Relaxed crystal structures

TlCr(SeO4)2 (P-3), relaxed in r2SCAN+rVV10:
{"group": "P-3", "cell": {"a": 4.913, "c": 8.3}, "sites": [["Tl", "1a", 0, 0, 0], ["Cr", "1b", 0, 0, 0.5], ["Se", "2d", "1/3", "2/3", 0.2946], ["O", "2d", "1/3", "2/3", 0.0995], ["O", "6g", 0.0275, 0.3338, 0.3582]]}

TlSbO4 (I41md), relaxed in r2SCAN+rVV10:
{"group": "I4_1md", "cell": {"a": 6.776, "c": 6.724}, "sites": [["Tl", "4a", 0, 0, 0], ["Sb", "4a", 0, 0, 0.511], ["O", "8b", 0, 0.3091, 0.9759], ["O", "8b", 0, 0.3064, 0.5315]]}

TlTaO4 (I41md), relaxed in r2SCAN+rVV10:
{"group": "I4_1md", "cell": {"a": 6.78, "c": 6.723}, "sites": [["Tl", "4a", 0, 0, 0], ["Ta", "4a", 0, 0, 0.5059], ["O", "8b", 0, 0.3046, 0.9645], ["O", "8b", 0, 0.3004, 0.5311]]}

TlInSb2O8 (Imm2), relaxed in r2SCAN+rVV10:
{"group": "Imm2", "cell": {"a": 6.749, "b": 6.765, "c": 6.584}, "sites": [["Tl", "2a", 0, 0, 0], ["Sb", "2a", 0, 0, 0.513], ["In", "2b", 0, 0.5, 0.2514], ["Sb", "2b", 0, 0.5, 0.763], ["O", "4d", 0, 0.3119, 0.9859], ["O", "4d", 0, 0.3086, 0.5248], ["O", "4c", 0.1954, 0, 0.7271], ["O", "4c", 0.1952, 0, 0.2814]]}

TlScSb2O8 (Imm2), relaxed in r2SCAN+rVV10:
{"group": "Imm2", "cell": {"a": 6.72, "b": 6.721, "c": 6.544}, "sites": [["Tl", "2a", 0, 0, 0], ["Sb", "2a", 0, 0, 0.5156], ["Sc", "2b", 0, 0.5, 0.2524], ["Sb", "2b", 0, 0.5, 0.7654], ["O", "4d", 0, 0.3145, 0.9942], ["O", "4d", 0, 0.3094, 0.5253], ["O", "4c", 0.2003, 0, 0.7269], ["O", "4c", 0.196, 0, 0.283]]}

TlLuSb2O8 (Imm2), relaxed in r2SCAN+rVV10:
{"group": "Imm2", "cell": {"a": 6.827, "b": 6.758, "c": 6.656}, "sites": [["Tl", "2a", 0, 0, 0], ["Sb", "2a", 0, 0, 0.5172], ["Lu", "2b", 0, 0.5, 0.26], ["Sb", "2b", 0, 0.5, 0.7686], ["O", "4d", 0, 0.3121, 0.9892], ["O", "4d", 0, 0.3082, 0.535], ["O", "4c", 0.194, 0, 0.726], ["O", "4c", 0.1942, 0, 0.2857]]}

TlSn2SbO8 (Immm), relaxed in r2SCAN+rVV10:
{"group": "Immm", "cell": {"a": 6.743, "b": 6.752, "c": 6.549}, "sites": [["Tl", "2a", 0, 0, 0], ["Sb", "2c", 0.5, 0.5, 0], ["Sn", "4j", 0.5, 0, 0.2564], ["O", "4g", 0, 0.3114, 0], ["O", "4h", 0, 0.3075, 0.5], ["O", "8m", 0.1961, 0, 0.2773]]}

TlGaSb2O8 (Imm2), relaxed in r2SCAN+rVV10:
{"group": "Imm2", "cell": {"a": 6.591, "b": 6.697, "c": 6.408}, "sites": [["Tl", "2a", 0, 0, 0], ["Sb", "2a", 0, 0, 0.5135], ["Ga", "2b", 0, 0.5, 0.241], ["Sb", "2b", 0, 0.5, 0.7612], ["O", "4d", 0, 0.3162, 0.9993], ["O", "4d", 0, 0.3113, 0.5111], ["O", "4c", 0.2076, 0, 0.73], ["O", "4c", 0.1977, 0, 0.2798]]}

TlSn2SbO8 (Imm2), relaxed in r2SCAN+rVV10:
{"group": "Imm2", "cell": {"a": 6.709, "b": 6.887, "c": 6.482}, "sites": [["Tl", "2a", 0, 0, 0], ["Sn", "2a", 0, 0, 0.5059], ["Sn", "2b", 0, 0.5, 0.249], ["Sb", "2b", 0, 0.5, 0.7563], ["O", "4d", 0, 0.3168, 0.9921], ["O", "4d", 0, 0.3134, 0.5125], ["O", "4c", 0.2028, 0, 0.7351], ["O", "4c", 0.2031, 0, 0.2692]]}

TlSbO4 (Cmmm), relaxed in r2SCAN+rVV10:
{"group": "Cmmm", "cell": {"a": 6.819, "b": 7.156, "c": 3.215}, "sites": [["Tl", "2a", 0, 0, 0], ["Sb", "2c", 0.5, 0, 0.5], ["O", "4i", 0, 0.3236, 0], ["O", "4h", 0.2149, 0, 0.5]]}

TlSnSbO6 (P42nm), relaxed in r2SCAN+rVV10:
{"group": "P4_2nm", "cell": {"a": 4.819, "c": 9.734}, "sites": [["Tl", "2a", 0, 0, 0], ["Sb", "2a", 0, 0, 0.333], ["Sn", "2a", 0, 0, 0.6683], ["O", "4c", 0.3204, 0.3204, 0.9956], ["O", "4c", 0.2916, 0.2916, 0.3225], ["O", "4c", 0.3013, 0.3013, 0.6834]]}

TlSnSbO6 (P-421m), relaxed in r2SCAN+rVV10:
{"group": "P-42_1m", "cell": {"a": 4.815, "c": 9.77}, "sites": [["Tl", "2c", 0, 0.5, 0.246], ["Sb", "2c", 0, 0.5, 0.581], ["Sn", "2c", 0, 0.5, 0.9168], ["O", "4e", 0.3203, 0.8203, 0.2613], ["O", "4e", 0.2968, 0.7968, 0.5665], ["O", "4e", 0.2967, 0.7967, 0.9268]]}

TlInSb2O8 (C2), relaxed in r2SCAN+rVV10:
{"group": "I2", "cell": {"a": 6.76, "b": 6.581, "c": 6.745, "beta": 91.62}, "sites": [["Tl", "2a", 0, 0, 0], ["Sb", "2a", 0, 0.5131, 0], ["In", "2b", 0.5, 0.2514, 0], ["Sb", "2b", 0.5, 0.7631, 0], ["O", "4c", 0.3116, 0.9859, 0.9837], ["O", "4c", 0.3085, 0.5248, 0.9934], ["O", "4c", 0.4847, 0.2271, 0.3042], ["O", "4c", 0.4923, 0.7814, 0.3046]]}
